Relaxed structures from a DFT study of one Ga atom on free-standing monolayer 1H-MoS2 with two neighbouring empty S columns

They can include metastable forms and reference structures, such as a clean host or a free molecule. Learned potentials proposed many of the starting structures, and made any amorphous part.

A slab (GaMo27S50, net moment 1 μB), relaxed in r2SCAN+rVV10:
78
Lattice="14.2758 8.2421 0 -14.2758 8.2421 0 0 0 17" pbc="T T F"
S 2.182 1.267 6.401
S -2.327 3.994 6.406
S 0.741 3.983 6.397
S -5.543 4.117 6.39
S 3.936 4.084 6.379
S 7.144 4.128 6.372
S -3.956 6.842 6.389
S -0.795 6.834 6.393
S 2.364 6.838 6.386
S -10.459 6.898 6.397
S -7.175 6.874 6.385
S 5.552 6.876 6.379
S 8.779 6.897 6.377
S 12.092 6.982 6.356
S -8.775 9.613 6.378
S -5.549 9.616 6.378
S -2.355 9.635 6.384
S 0.792 9.629 6.39
S 3.945 9.641 6.389
S 7.165 9.632 6.385
S 10.454 9.626 6.388
S -3.917 12.399 6.376
S 5.517 12.384 6.394
S -0.718 12.484 6.385
S 2.291 12.476 6.406
Mo 3.907 2.259 7.936
Mo -7.152 5.041 7.939
Mo -3.947 4.995 7.944
Mo -0.788 4.975 7.948
Mo 2.355 4.983 7.935
Mo 5.543 5.029 7.924
Mo 8.752 5.056 7.919
Mo -12.091 7.727 7.949
Mo -8.786 7.794 7.934
Mo -5.56 7.777 7.932
Mo -2.373 7.781 7.938
Mo 0.787 7.774 7.939
Mo 3.953 7.785 7.933
Mo 7.163 7.792 7.927
Mo 10.403 7.809 7.929
Mo -7.153 10.532 7.923
Mo 5.55 10.543 7.939
Mo 8.774 10.531 7.938
Mo -3.949 10.553 7.926
Mo -0.771 10.578 7.938
Mo 2.35 10.573 7.945
Mo -2.315 13.349 7.929
Mo 3.909 13.32 7.948
Mo -2.2 2.166 7.953
Mo 0.638 2.16 7.951
Mo 0.766 13.496 7.953
Mo -0.735 16.049 7.963
S 2.239 1.299 9.505
S -2.331 4 9.49
S 0.754 3.993 9.492
S -5.548 4.114 9.49
S 3.95 4.094 9.477
S 7.148 4.13 9.47
S -3.962 6.85 9.487
S -0.795 6.842 9.49
S 2.369 6.837 9.485
S -10.445 6.905 9.489
S -7.173 6.88 9.484
S 5.557 6.87 9.475
S 8.774 6.889 9.471
S 12.038 6.95 9.513
S -8.759 9.62 9.477
S -5.551 9.624 9.474
S -2.365 9.64 9.483
S 0.787 9.626 9.491
S 3.95 9.633 9.487
S 7.165 9.621 9.483
S 10.44 9.611 9.487
S -3.926 12.399 9.471
S 5.524 12.379 9.49
S -0.737 12.479 9.488
S 2.295 12.47 9.49
Ga -14.02 8.277 10.644

A slab (GaMo27S50, net moment 1 μB), relaxed in r2SCAN+rVV10:
78
Lattice="14.2758 8.2421 0 -14.2758 8.2421 0 0 0 17" pbc="T T F"
S 2.151 1.254 6.342
S -5.552 4.116 6.348
S -10.431 6.883 6.348
S 12.08 7.005 6.307
S 10.423 9.618 6.341
S -2.343 4.002 6.353
S 0.733 3.976 6.361
S 3.922 4.062 6.364
S 7.136 4.124 6.359
S -0.802 6.837 6.356
S 2.356 6.828 6.357
S -7.171 6.879 6.353
S -3.962 6.853 6.352
S 5.542 6.857 6.359
S 8.768 6.89 6.356
S -8.789 9.614 6.362
S -5.556 9.629 6.359
S -2.363 9.647 6.356
S 0.783 9.628 6.357
S 3.939 9.624 6.358
S 7.154 9.615 6.351
S -3.916 12.415 6.36
S 5.527 12.367 6.351
S -0.725 12.496 6.351
S 2.3 12.46 6.361
Mo 0.609 2.131 7.901
Mo -2.235 2.16 7.892
Mo -7.153 5.038 7.901
Mo -3.956 4.999 7.899
Mo -0.803 4.97 7.901
Mo 2.341 4.972 7.906
Mo 5.529 5.013 7.909
Mo 8.748 5.058 7.905
Mo -12.083 7.674 7.88
Mo -8.78 7.791 7.906
Mo -5.56 7.782 7.904
Mo -2.377 7.786 7.903
Mo 0.779 7.771 7.907
Mo 3.944 7.773 7.907
Mo 7.154 7.783 7.904
Mo 10.395 7.814 7.899
Mo 13.492 7.91 7.875
Mo -10.407 10.47 7.914
Mo -7.164 10.53 7.909
Mo 5.546 10.532 7.903
Mo 8.761 10.53 7.899
Mo -3.951 10.565 7.905
Mo -0.774 10.588 7.905
Mo 2.347 10.564 7.909
Mo 3.923 13.301 7.901
Mo -2.303 13.374 7.901
Mo 0.793 13.504 7.901
S -2.345 3.996 9.44
S 0.73 3.973 9.443
S -10.436 6.878 9.445
S 8.773 6.893 9.45
S -3.913 12.418 9.448
S 2.304 12.463 9.448
S -5.55 4.115 9.451
S 3.922 4.067 9.454
S 7.14 4.126 9.456
S -3.961 6.849 9.451
S -0.805 6.834 9.451
S 2.355 6.827 9.456
S -7.168 6.875 9.452
S 5.545 6.86 9.453
S 12.096 7.019 9.475
S -12.133 9.47 9.467
S -8.781 9.611 9.455
S -5.552 9.626 9.452
S -2.364 9.645 9.453
S 0.779 9.626 9.455
S 3.944 9.625 9.454
S 7.158 9.618 9.453
S 10.427 9.619 9.453
S 5.529 12.368 9.452
S -0.726 12.498 9.45
Ga 1.306 15.228 10.693

A slab (GaMo27S50, net moment 1 μB), relaxed in r2SCAN+rVV10:
78
Lattice="14.2758 8.2421 0 -14.2758 8.2421 0 0 0 17" pbc="T T F"
S -5.565 4.139 6.945
S 7.15 4.144 6.933
S -7.193 6.887 6.943
S -3.981 6.887 6.941
S 5.574 6.873 6.94
S -8.772 9.612 6.946
S -5.563 9.632 6.93
S -2.374 9.612 6.929
S 0.801 9.592 6.935
S 3.956 9.617 6.932
S 7.148 9.625 6.932
S -3.931 12.381 6.92
S -0.748 12.385 6.908
S 2.326 12.425 6.916
S 5.506 12.388 6.945
S -2.165 15.157 6.876
S 2.175 1.259 7.012
S 0.726 3.995 7.021
S -2.359 4.135 6.956
S 3.93 4.09 6.96
S -0.793 6.832 6.977
S 2.371 6.828 6.957
S -10.469 6.915 6.986
S 8.837 6.922 6.956
S 10.404 9.653 6.953
Mo -0.419 15.634 8.358
Mo 2.359 5.003 8.531
Mo 5.553 5.037 8.49
Mo -7.172 5.052 8.492
Mo -3.981 5.065 8.502
Mo -8.78 7.799 8.511
Mo -5.58 7.801 8.489
Mo -2.389 7.793 8.502
Mo 0.797 7.772 8.508
Mo 3.971 7.781 8.492
Mo 7.184 7.798 8.487
Mo 10.471 7.841 8.501
Mo -10.354 10.502 8.516
Mo -7.151 10.547 8.483
Mo -3.955 10.55 8.481
Mo -0.779 10.526 8.478
Mo 2.364 10.545 8.483
Mo 5.541 10.539 8.486
Mo 8.729 10.538 8.49
Mo -5.503 13.304 8.477
Mo -2.321 13.298 8.458
Mo 3.895 13.308 8.501
Mo 0.755 13.363 8.457
Mo 0.714 2.23 8.622
Mo -2.41 2.385 8.555
Mo -0.81 5.005 8.557
Mo -12.057 7.729 8.571
Ga -0.987 0.901 10.007
S -5.582 4.132 10.041
S 7.163 4.146 10.031
S -7.175 6.882 10.049
S 5.581 6.875 10.037
S 8.829 6.901 10.021
S -8.739 9.63 10.048
S -5.559 9.641 10.034
S -2.373 9.636 10.044
S 0.799 9.619 10.043
S 3.954 9.627 10.04
S 7.139 9.623 10.042
S -3.92 12.394 10.028
S -0.745 12.399 10.026
S 2.301 12.423 10.043
S 5.509 12.377 10.039
S 0.783 4.073 10.124
S 3.968 4.105 10.055
S -2.43 4.152 10.115
S -10.414 6.875 10.084
S -3.994 6.899 10.053
S -0.8 6.88 10.072
S 2.39 6.86 10.061
S -11.937 9.567 10.114
S 10.323 9.642 10.081
S -2.081 15.147 10.066

A slab (GaMo27S50, net moment 1 μB), relaxed in r2SCAN+rVV10:
78
Lattice="14.2758 8.2421 0 -14.2758 8.2421 0 0 0 17" pbc="T T F"
S 0.707 0.538 6.824
S -5.575 4.161 6.845
S -2.351 4.15 6.839
S 10.308 9.615 6.824
S 7.169 4.154 6.933
S -0.749 6.815 6.922
S -7.196 6.937 6.889
S -3.964 6.92 6.868
S 5.57 6.863 6.919
S 8.821 6.898 6.91
S -2.346 9.629 6.905
S 0.806 9.596 6.918
S 3.94 9.613 6.894
S 7.107 9.619 6.856
S -5.537 9.664 6.906
S -3.893 12.403 6.927
S -0.74 12.406 6.927
S 2.31 12.446 6.898
S 5.491 12.415 6.871
S -2.127 15.145 6.895
S 0.899 3.948 6.97
S 3.952 4.079 6.992
S 2.401 6.806 6.954
S -10.502 7.03 6.954
S -8.786 9.669 6.971
Mo -2.527 2.376 8.402
Mo -7.167 5.075 8.405
Mo -3.965 5.073 8.39
Mo -5.558 7.816 8.435
Mo -2.364 7.779 8.445
Mo 7.178 7.81 8.439
Mo 10.443 7.856 8.434
Mo 8.701 10.548 8.381
Mo 5.531 10.558 8.418
Mo 3.897 13.339 8.437
Mo -0.373 15.667 8.425
Mo 1.093 2.14 8.536
Mo -0.772 4.946 8.459
Mo 2.394 4.991 8.549
Mo 5.583 5.053 8.5
Mo -8.776 7.836 8.483
Mo 0.818 7.763 8.48
Mo 3.983 7.788 8.475
Mo -0.765 10.529 8.473
Mo -7.113 10.562 8.483
Mo -3.925 10.555 8.468
Mo 2.37 10.553 8.456
Mo -5.489 13.309 8.47
Mo -2.301 13.322 8.492
Mo 0.762 13.358 8.484
Mo 3.985 2.318 8.603
Mo -12.053 7.785 8.584
Ga -0.868 1.223 9.891
S -5.568 4.146 9.939
S -2.421 4.128 9.991
S 7.196 4.157 10.035
S -0.786 6.816 9.996
S -7.152 6.884 9.983
S -3.972 6.876 9.978
S 5.605 6.909 10.023
S 8.825 6.929 9.98
S -5.518 9.63 10.014
S -2.352 9.604 10.019
S 0.814 9.611 10.023
S 3.972 9.65 10.004
S 7.137 9.656 9.968
S 10.277 9.665 9.984
S -3.911 12.397 10.031
S 2.346 12.431 10.02
S 5.523 12.401 9.959
S -2.155 15.222 10.043
S 0.768 4.009 10.08
S 4.024 4.144 10.119
S -10.379 6.862 10.051
S 2.399 6.873 10.054
S -8.667 9.635 10.08
S -0.734 12.397 10.051
S -11.791 9.519 10.176

A slab (GaMo27S50, net moment 1 μB), relaxed in r2SCAN+rVV10:
78
Lattice="14.2758 8.2421 0 -14.2758 8.2421 0 0 0 17" pbc="T T F"
S 0.798 0.566 6.83
S 4.014 4.142 6.823
S -5.533 4.169 6.82
S -2.327 4.197 6.79
S 7.22 4.171 6.801
S -10.504 6.948 6.824
S -7.191 6.923 6.842
S -3.948 6.914 6.81
S -0.742 6.875 6.83
S 5.629 6.92 6.807
S 8.861 6.936 6.801
S -8.693 9.646 6.806
S -5.488 9.645 6.793
S -2.307 9.632 6.803
S 0.862 9.598 6.826
S 4.013 9.621 6.82
S 7.211 9.67 6.805
S 10.492 9.682 6.811
S -3.861 12.398 6.791
S -0.674 12.398 6.786
S 2.393 12.405 6.819
S 5.542 12.409 6.835
S -2.152 15.156 6.76
S 0.767 3.943 6.891
S 2.422 6.8 6.858
Mo 7.239 7.836 8.349
Mo 10.494 7.84 8.34
Mo -7.06 10.563 8.347
Mo -3.892 10.563 8.349
Mo -5.443 13.328 8.337
Mo -2.251 13.306 8.348
Mo 0.124 2.233 8.442
Mo 4.159 2.402 8.424
Mo -2.232 2.474 8.376
Mo 2.445 4.948 8.414
Mo -7.138 5.073 8.376
Mo -3.959 5.099 8.372
Mo -0.768 5.066 8.406
Mo 5.631 5.095 8.357
Mo -12.178 7.466 8.386
Mo -5.538 7.831 8.363
Mo -2.341 7.812 8.373
Mo 0.841 7.773 8.388
Mo 4.025 7.787 8.377
Mo -8.798 7.871 8.389
Mo -0.719 10.539 8.366
Mo 2.431 10.532 8.381
Mo 5.596 10.556 8.373
Mo 8.806 10.575 8.359
Mo 0.84 13.314 8.368
Mo 3.94 13.328 8.398
Mo -0.47 15.687 8.352
S -5.53 4.157 9.918
S 2.431 6.831 9.931
S -7.168 6.923 9.908
S -3.957 6.92 9.928
S -0.758 6.9 9.948
S 5.655 6.917 9.915
S 8.865 6.93 9.877
S -2.322 9.649 9.92
S 0.85 9.611 9.931
S 4.022 9.62 9.935
S -5.484 9.66 9.91
S 7.224 9.654 9.914
S 10.485 9.663 9.908
S -7.035 12.417 9.895
S -3.868 12.403 9.895
S -0.694 12.403 9.934
S 2.376 12.4 9.948
S 5.558 12.395 9.931
S -2.199 15.15 9.911
Ga 2.457 1.486 9.953
S 0.761 3.99 9.98
S -2.353 4.187 9.976
S 4.083 4.198 9.975
S -10.457 6.949 9.97
S -8.615 9.673 9.962
S 0.476 0.486 10.24

A slab (GaMo27S50, net moment 1 μB), relaxed in r2SCAN+rVV10:
78
Lattice="14.2758 8.2421 0 -14.2758 8.2421 0 0 0 17" pbc="T T F"
Ga -1.107 1.93 6.261
S 0.868 0.549 7.515
S -2.361 4.219 7.52
S 0.761 3.972 7.561
S 3.996 4.125 7.559
S -5.544 4.159 7.575
S 2.418 6.823 7.583
S -10.456 6.92 7.558
S -7.191 6.92 7.608
S -3.973 6.924 7.573
S -0.762 6.903 7.557
S 5.629 6.89 7.58
S 8.864 6.915 7.596
S -8.746 9.643 7.579
S -2.338 9.647 7.57
S 0.843 9.611 7.57
S 4.012 9.614 7.569
S 7.212 9.644 7.573
S -5.531 9.656 7.589
S 10.486 9.661 7.566
S -7.084 12.391 7.601
S -3.872 12.406 7.587
S -0.684 12.404 7.556
S 2.384 12.396 7.56
S 5.553 12.387 7.581
S -2.129 15.173 7.551
Mo 0.2 2.257 9.131
Mo -2.222 2.475 9.102
Mo 2.419 4.959 9.122
Mo -7.141 5.061 9.132
Mo -3.967 5.095 9.124
Mo -0.777 5.068 9.104
Mo 5.593 5.07 9.144
Mo -12.139 7.454 9.134
Mo -8.822 7.845 9.146
Mo -5.553 7.828 9.139
Mo -2.354 7.814 9.125
Mo 0.83 7.78 9.119
Mo 4.016 7.782 9.125
Mo 7.236 7.82 9.128
Mo 10.518 7.837 9.121
Mo -0.733 10.542 9.126
Mo 2.422 10.528 9.126
Mo 5.594 10.542 9.127
Mo -3.912 10.565 9.135
Mo 8.807 10.568 9.119
Mo -5.46 13.316 9.137
Mo -2.236 13.324 9.127
Mo 0.851 13.312 9.13
Mo 3.941 13.307 9.131
Mo -0.394 15.73 9.125
Mo 4.092 2.391 9.174
Mo -7.117 10.544 9.155
S 0.865 0.56 10.724
S 0.75 3.978 10.668
S -5.53 4.149 10.676
S -2.332 4.186 10.704
S 3.987 4.164 10.734
S 7.198 4.162 10.688
S 2.411 6.823 10.66
S -10.468 6.912 10.716
S -7.184 6.909 10.672
S -3.958 6.912 10.687
S -0.759 6.887 10.674
S 5.629 6.907 10.682
S 8.872 6.929 10.661
S -8.723 9.627 10.739
S -2.329 9.641 10.687
S 0.843 9.605 10.676
S 4.01 9.613 10.683
S 7.221 9.648 10.678
S -5.514 9.652 10.696
S 10.504 9.674 10.659
S -3.863 12.41 10.679
S -0.685 12.404 10.7
S 2.381 12.389 10.697
S 5.553 12.383 10.68
S -2.127 15.18 10.693

A slab (GaMo27S50, net moment 1 μB), relaxed in r2SCAN+rVV10:
78
Lattice="14.2758 8.2421 0 -14.2758 8.2421 0 0 0 17" pbc="T T F"
Ga -14.041 8.318 6.358
S 2.239 1.299 7.499
S -2.332 4.001 7.512
S 0.754 3.993 7.512
S -5.549 4.116 7.511
S 3.949 4.095 7.525
S 7.146 4.131 7.532
S -0.796 6.843 7.511
S 2.368 6.838 7.517
S -10.446 6.906 7.513
S -7.174 6.881 7.517
S -3.963 6.851 7.514
S 5.555 6.87 7.527
S 8.771 6.89 7.53
S 12.033 6.951 7.485
S -8.76 9.621 7.525
S -5.552 9.625 7.527
S -2.366 9.641 7.518
S 0.786 9.628 7.511
S 3.948 9.634 7.514
S 7.163 9.622 7.518
S 10.437 9.613 7.513
S -3.928 12.4 7.53
S 5.523 12.381 7.512
S -0.738 12.48 7.513
S 2.294 12.471 7.512
Mo -2.203 2.165 9.047
Mo 0.766 13.499 9.048
Mo -0.74 16.053 9.033
Mo 0.639 2.159 9.053
Mo 3.906 2.26 9.067
Mo -7.153 5.042 9.063
Mo -3.948 4.996 9.057
Mo -0.789 4.975 9.054
Mo 2.354 4.984 9.068
Mo 5.541 5.03 9.079
Mo 8.751 5.057 9.082
Mo -12.091 7.726 9.054
Mo -8.787 7.795 9.068
Mo -5.561 7.778 9.069
Mo -2.374 7.782 9.063
Mo 0.786 7.776 9.063
Mo 3.952 7.787 9.069
Mo 7.162 7.793 9.074
Mo 10.401 7.81 9.07
Mo -7.153 10.533 9.079
Mo 5.549 10.544 9.063
Mo 8.773 10.532 9.063
Mo -3.951 10.554 9.075
Mo -0.772 10.58 9.063
Mo 2.349 10.574 9.057
Mo 3.909 13.321 9.054
Mo -2.317 13.35 9.071
S 2.182 1.266 10.604
S -2.328 3.993 10.595
S 0.74 3.984 10.606
S -5.544 4.118 10.611
S 3.935 4.086 10.624
S 7.143 4.129 10.63
S -3.957 6.843 10.612
S -0.796 6.835 10.608
S 2.362 6.839 10.616
S -10.46 6.898 10.606
S -7.176 6.875 10.616
S 5.55 6.877 10.623
S 8.778 6.899 10.624
S 12.09 6.984 10.642
S -8.775 9.614 10.624
S -5.549 9.617 10.623
S -2.356 9.636 10.617
S 0.791 9.631 10.611
S 3.944 9.643 10.612
S 7.164 9.633 10.616
S 10.452 9.626 10.613
S -3.918 12.401 10.625
S 5.517 12.384 10.608
S -0.718 12.487 10.614
S 2.29 12.477 10.595

A slab (GaMo27S50, net moment 1 μB), relaxed in r2SCAN+rVV10:
78
Lattice="14.2758 8.2421 0 -14.2758 8.2421 0 0 0 17" pbc="T T F"
S 0.745 4.008 6.347
S -0.803 6.845 6.35
S -12.115 9.477 6.34
S 0.788 9.618 6.347
S -0.736 12.459 6.34
S -2.17 15.2 6.308
S -2.335 4.002 6.36
S -5.546 4.105 6.357
S 3.931 4.065 6.361
S -3.972 6.84 6.357
S 2.371 6.833 6.352
S -10.466 6.888 6.36
S -7.186 6.867 6.356
S 5.56 6.858 6.358
S 8.793 6.884 6.36
S -8.797 9.607 6.363
S -5.567 9.613 6.359
S -2.372 9.63 6.351
S 3.953 9.626 6.352
S 7.172 9.613 6.356
S 10.459 9.606 6.35
S -7.137 12.359 6.358
S -3.926 12.39 6.355
S 5.52 12.37 6.355
S 2.293 12.454 6.352
Mo -2.184 2.175 7.9
Mo 0.604 2.182 7.879
Mo 3.863 2.236 7.912
Mo -7.157 5.03 7.906
Mo -3.954 4.992 7.908
Mo -0.796 4.989 7.9
Mo 2.357 4.984 7.905
Mo 5.537 5.014 7.908
Mo -12.126 7.704 7.9
Mo -8.8 7.783 7.905
Mo -5.573 7.77 7.906
Mo -2.382 7.779 7.903
Mo 0.786 7.77 7.9
Mo 3.959 7.778 7.903
Mo 7.174 7.779 7.904
Mo 10.43 7.801 7.901
Mo -7.171 10.522 7.908
Mo -3.959 10.545 7.903
Mo 5.554 10.532 7.903
Mo 8.782 10.519 7.904
Mo -0.777 10.563 7.899
Mo 2.35 10.559 7.898
Mo -5.522 13.288 7.905
Mo -2.312 13.336 7.899
Mo 3.902 13.304 7.901
Mo 0.751 13.469 7.892
Mo -0.682 15.971 7.877
S -2.33 4.004 9.448
S 0.739 4.006 9.443
S -10.471 6.888 9.442
S 8.797 6.885 9.448
S 0.788 9.619 9.45
S 10.46 9.606 9.45
S -3.921 12.391 9.45
S 2.287 12.455 9.439
S 2.134 1.241 9.465
S -5.551 4.103 9.455
S 3.932 4.073 9.454
S -3.969 6.844 9.453
S -0.801 6.846 9.451
S 2.369 6.838 9.451
S -7.186 6.867 9.456
S 5.56 6.862 9.452
S -8.794 9.605 9.453
S -5.564 9.613 9.453
S -2.368 9.632 9.452
S 3.95 9.629 9.45
S 7.171 9.614 9.452
S -7.134 12.361 9.455
S 5.515 12.37 9.451
S -0.733 12.461 9.452
S -2.151 15.205 9.476
Ga -0.445 1.763 10.692
